Relaxed structures from a DFT study of CH3NC(CH3)NCH2 adsorbed on Ru(10-11)

They can include metastable forms and reference structures, such as a clean host or a free molecule. Learned potentials proposed many of the starting structures, and made any amorphous part.

A slab (C4H8N2Ru56), relaxed in rev-vdW-DF2 with the first 28 atoms held:
70
Lattice="9.7555 0 0 -4.8777 9.4871 0 0 0 25" pbc="T T F"
Ru 3.493 0 6
Ru 8.371 1.355 6
Ru 3.493 2.711 6
Ru -1.385 4.066 6
Ru 3.493 5.421 6
Ru -1.385 6.777 6
Ru 3.493 8.132 6
Ru 0.866 0 6.343
Ru 5.743 1.355 6.343
Ru 0.866 2.711 6.343
Ru 5.744 4.066 6.343
Ru 0.866 5.421 6.343
Ru 5.744 6.777 6.343
Ru 0.866 8.132 6.343
Ru 7.241 0 8.058
Ru 2.363 1.355 8.058
Ru 7.241 2.711 8.058
Ru 2.363 4.066 8.058
Ru -2.515 5.421 8.058
Ru 2.363 6.777 8.058
Ru -2.515 8.132 8.058
Ru 4.614 0 8.401
Ru -0.264 1.355 8.401
Ru 4.614 2.711 8.401
Ru -0.264 4.066 8.401
Ru 4.614 5.421 8.401
Ru -0.264 6.777 8.401
Ru 4.614 8.132 8.401
Ru 6.102 1.361 10.146
Ru 1.226 5.431 10.144
Ru 1.233 0.004 10.151
Ru 1.211 2.718 10.152
Ru 6.091 4.073 10.154
Ru 6.111 6.782 10.155
Ru 1.224 8.138 10.157
Ru 8.353 0.009 10.481
Ru 3.482 1.357 10.487
Ru 8.346 2.719 10.489
Ru 3.471 4.068 10.487
Ru -1.397 5.433 10.492
Ru 3.472 6.779 10.479
Ru -1.398 8.139 10.477
Ru 0.137 1.357 12.144
Ru 5.001 2.72 12.148
Ru 0.126 4.071 12.146
Ru 5.008 5.426 12.145
Ru 4.993 8.139 12.138
Ru 0.13 6.797 12.169
Ru 0.13 9.481 12.168
Ru 7.23 1.392 12.421
Ru 2.337 2.717 12.423
Ru 7.216 4.067 12.426
Ru 2.359 5.401 12.419
Ru 2.349 0.034 12.483
Ru -2.537 6.761 12.469
Ru 2.407 8.141 12.511
N -0.244 8.146 13.82
C -1.678 8.19 14.014
H -2.095 7.208 14.434
N 1.936 8.139 14.528
H -2.021 8.962 14.741
C 0.664 8.124 14.861
H 3.949 8.258 15.051
C 2.981 8.136 15.551
H 2.996 7.178 16.099
C 0.153 8.091 16.267
H 2.85 8.966 16.265
H -0.648 7.343 16.36
H -0.278 9.069 16.538
H 0.944 7.852 16.984

A slab (C4H8N2Ru56), relaxed in rev-vdW-DF2 with the first 28 atoms held:
70
Lattice="9.7555 0 0 -4.8777 9.4871 0 0 0 25" pbc="T T F"
Ru 3.493 0 6
Ru 8.371 1.355 6
Ru 3.493 2.711 6
Ru -1.385 4.066 6
Ru 3.493 5.421 6
Ru -1.385 6.777 6
Ru 3.493 8.132 6
Ru 0.866 0 6.343
Ru 5.743 1.355 6.343
Ru 0.866 2.711 6.343
Ru 5.744 4.066 6.343
Ru 0.866 5.421 6.343
Ru 5.744 6.777 6.343
Ru 0.866 8.132 6.343
Ru 7.241 0 8.058
Ru 2.363 1.355 8.058
Ru 7.241 2.711 8.058
Ru 2.363 4.066 8.058
Ru -2.515 5.421 8.058
Ru 2.363 6.777 8.058
Ru -2.515 8.132 8.058
Ru 4.614 0 8.401
Ru -0.264 1.355 8.401
Ru 4.614 2.711 8.401
Ru -0.264 4.066 8.401
Ru 4.614 5.421 8.401
Ru -0.264 6.777 8.401
Ru 4.614 8.132 8.401
Ru 1.228 0.005 10.143
Ru 6.102 1.365 10.143
Ru 1.231 2.715 10.148
Ru 6.101 4.076 10.143
Ru 6.096 6.782 10.146
Ru 1.216 8.136 10.148
Ru 1.222 5.437 10.16
Ru 8.361 0.012 10.488
Ru 3.476 1.35 10.477
Ru -1.381 2.72 10.493
Ru 3.463 4.073 10.489
Ru -1.376 5.417 10.495
Ru 3.473 6.785 10.489
Ru -1.406 8.143 10.495
Ru 4.993 2.718 12.139
Ru 5.008 5.426 12.145
Ru 5.014 8.126 12.143
Ru 5.003 0.009 12.152
Ru 0.107 1.362 12.181
Ru 0.142 4.06 12.176
Ru 0.117 6.807 12.153
Ru 7.19 1.372 12.416
Ru 2.382 2.722 12.446
Ru 7.199 4.072 12.415
Ru -2.54 6.772 12.426
Ru 2.338 8.165 12.414
Ru -2.514 9.463 12.426
Ru 2.391 5.484 12.511
N 1.018 3.254 13.975
C 0.316 2.002 14.222
H -0.693 2.154 14.645
N 2.08 5.209 14.556
H 0.902 1.298 14.835
C 1.398 4.161 14.951
H 3.264 6.849 15.064
C 2.508 6.206 15.532
H 1.659 6.841 15.841
C 1.022 3.918 16.38
H 2.953 5.737 16.424
H 0.267 3.128 16.455
H 0.63 4.836 16.84
H 1.905 3.606 16.962

A slab (C4H8N2Ru56), relaxed in rev-vdW-DF2 with the first 28 atoms held:
70
Lattice="9.7555 0 0 -4.8777 9.4871 0 0 0 25" pbc="T T F"
Ru 3.493 0 6
Ru 8.371 1.355 6
Ru 3.493 2.711 6
Ru -1.385 4.066 6
Ru 3.493 5.421 6
Ru -1.385 6.777 6
Ru 3.493 8.132 6
Ru 0.866 0 6.343
Ru 5.743 1.355 6.343
Ru 0.866 2.711 6.343
Ru 5.744 4.066 6.343
Ru 0.866 5.421 6.343
Ru 5.744 6.777 6.343
Ru 0.866 8.132 6.343
Ru 7.241 0 8.058
Ru 2.363 1.355 8.058
Ru 7.241 2.711 8.058
Ru 2.363 4.066 8.058
Ru -2.515 5.421 8.058
Ru 2.363 6.777 8.058
Ru -2.515 8.132 8.058
Ru 4.614 0 8.401
Ru -0.264 1.355 8.401
Ru 4.614 2.711 8.401
Ru -0.264 4.066 8.401
Ru 4.614 5.421 8.401
Ru -0.264 6.777 8.401
Ru 4.614 8.132 8.401
Ru 1.235 0.007 10.15
Ru 6.105 1.362 10.144
Ru 6.09 4.076 10.15
Ru 6.112 6.777 10.146
Ru 1.211 2.716 10.151
Ru 1.227 5.435 10.155
Ru 1.232 8.143 10.167
Ru 8.352 0.026 10.451
Ru 3.484 1.339 10.499
Ru 8.345 2.726 10.485
Ru 3.468 4.061 10.483
Ru -1.391 5.438 10.493
Ru 3.477 6.767 10.457
Ru -1.409 8.135 10.496
Ru 0.126 1.352 12.136
Ru 5 2.716 12.145
Ru 0.128 4.07 12.143
Ru 5.006 5.428 12.141
Ru 4.954 8.139 12.116
Ru 5.007 0.01 12.194
Ru 0.134 6.775 12.194
Ru 7.242 1.398 12.419
Ru 2.333 2.708 12.42
Ru 7.207 4.063 12.423
Ru 2.376 5.383 12.425
Ru 2.343 0.047 12.496
Ru -2.57 6.749 12.514
Ru 2.432 8.135 12.5
N 0.06 8.173 13.825
N -2.298 8.129 14.076
C -1.057 7.534 14.335
C 1.404 8.064 14.349
H -4.195 8.616 14.812
H 1.598 7.145 14.921
H 1.669 8.965 14.93
C -3.263 8.177 15.192
H -0.031 5.944 15.357
C -0.897 6.6 15.507
H -1.778 5.958 15.617
H -3.49 7.178 15.593
H -2.865 8.819 15.996
H -0.75 7.17 16.441

A slab (C4H8N2Ru56), relaxed in rev-vdW-DF2 with the first 28 atoms held:
70
Lattice="9.7555 0 0 -4.8777 9.4871 0 0 0 25" pbc="T T F"
Ru 3.493 0 6
Ru 8.371 1.355 6
Ru 3.493 2.711 6
Ru -1.385 4.066 6
Ru 3.493 5.421 6
Ru -1.385 6.777 6
Ru 3.493 8.132 6
Ru 0.866 0 6.343
Ru 5.743 1.355 6.343
Ru 0.866 2.711 6.343
Ru 5.744 4.066 6.343
Ru 0.866 5.421 6.343
Ru 5.744 6.777 6.343
Ru 0.866 8.132 6.343
Ru 7.241 0 8.058
Ru 2.363 1.355 8.058
Ru 7.241 2.711 8.058
Ru 2.363 4.066 8.058
Ru -2.515 5.421 8.058
Ru 2.363 6.777 8.058
Ru -2.515 8.132 8.058
Ru 4.614 0 8.401
Ru -0.264 1.355 8.401
Ru 4.614 2.711 8.401
Ru -0.264 4.066 8.401
Ru 4.614 5.421 8.401
Ru -0.264 6.777 8.401
Ru 4.614 8.132 8.401
Ru 1.225 0.005 10.139
Ru 1.224 8.12 10.143
Ru 6.103 1.372 10.17
Ru 1.208 2.717 10.153
Ru 6.098 4.073 10.156
Ru 1.224 5.434 10.152
Ru 6.114 6.779 10.152
Ru 8.343 0.011 10.474
Ru 3.48 1.357 10.476
Ru 8.345 2.724 10.497
Ru 3.466 4.071 10.482
Ru -1.39 5.441 10.513
Ru 3.481 6.763 10.46
Ru -1.407 8.126 10.473
Ru 4.962 0.063 12.147
Ru 0.137 1.355 12.14
Ru 5.012 2.744 12.139
Ru 0.134 4.075 12.15
Ru 5.005 5.433 12.139
Ru 4.992 8.132 12.124
Ru 0.168 6.786 12.239
Ru 2.339 2.714 12.419
Ru 7.215 4.07 12.434
Ru 2.372 5.422 12.424
Ru 2.418 8.144 12.434
Ru 2.314 0.037 12.475
Ru 7.256 1.325 12.528
Ru -2.533 6.755 12.464
N -0.232 8.21 13.818
C -1.666 8.2 14.003
N 1.937 9.297 14.082
C 0.51 9.355 14.218
H -1.994 7.157 14.356
H -2.047 8.865 14.802
H 3.797 9.18 15.043
H 3.835 1.137 15.056
C 4.847 0.785 15.288
H 5.488 1.675 15.349
C 2.736 9.229 15.319
H 2.47 8.324 15.892
H 7.453 0.63 15.951
H 4.836 0.283 16.273

A slab (C4H8N2Ru56), relaxed in rev-vdW-DF2 with the first 28 atoms held:
70
Lattice="9.7555 0 0 -4.8777 9.4871 0 0 0 25" pbc="T T F"
Ru 3.493 0 6
Ru 8.371 1.355 6
Ru 3.493 2.711 6
Ru -1.385 4.066 6
Ru 3.493 5.421 6
Ru -1.385 6.777 6
Ru 3.493 8.132 6
Ru 0.866 0 6.343
Ru 5.743 1.355 6.343
Ru 0.866 2.711 6.343
Ru 5.744 4.066 6.343
Ru 0.866 5.421 6.343
Ru 5.744 6.777 6.343
Ru 0.866 8.132 6.343
Ru 7.241 0 8.058
Ru 2.363 1.355 8.058
Ru 7.241 2.711 8.058
Ru 2.363 4.066 8.058
Ru -2.515 5.421 8.058
Ru 2.363 6.777 8.058
Ru -2.515 8.132 8.058
Ru 4.614 0 8.401
Ru -0.264 1.355 8.401
Ru 4.614 2.711 8.401
Ru -0.264 4.066 8.401
Ru 4.614 5.421 8.401
Ru -0.264 6.777 8.401
Ru 4.614 8.132 8.401
Ru 1.224 5.44 10.114
Ru 1.23 8.133 10.118
Ru 6.096 1.354 10.151
Ru 1.223 2.723 10.158
Ru 6.094 4.085 10.154
Ru 6.099 6.781 10.166
Ru -3.655 9.484 10.153
Ru 8.358 0 10.495
Ru 3.456 1.364 10.478
Ru 8.347 2.713 10.474
Ru 3.466 4.077 10.486
Ru -1.408 5.422 10.476
Ru 3.466 6.782 10.488
Ru -1.405 8.142 10.48
Ru 0.15 1.377 12.127
Ru 5.038 2.698 12.114
Ru 0.096 4.062 12.136
Ru 0.131 6.786 12.128
Ru 0.162 9.481 12.138
Ru 5.041 5.434 12.207
Ru 5.019 8.127 12.187
Ru 2.377 0.008 12.425
Ru 7.226 1.379 12.418
Ru 2.357 2.704 12.447
Ru 7.241 4.063 12.431
Ru -2.482 6.786 12.442
Ru 2.273 5.409 12.517
Ru 2.331 8.178 12.572
N 3.787 5.597 13.937
N 3.918 7.995 13.968
H 3.732 3.528 14.291
C 3.071 4.414 14.284
C 3.206 6.841 14.324
H 9.543 0.37 14.572
C 4.182 8.983 15.03
H 2.396 4.457 15.14
H 1.538 6.143 15.519
H 3.264 9.321 15.533
C 2.338 6.888 15.564
H 1.846 7.864 15.64
H 4.872 8.543 15.771
H 2.939 6.718 16.475
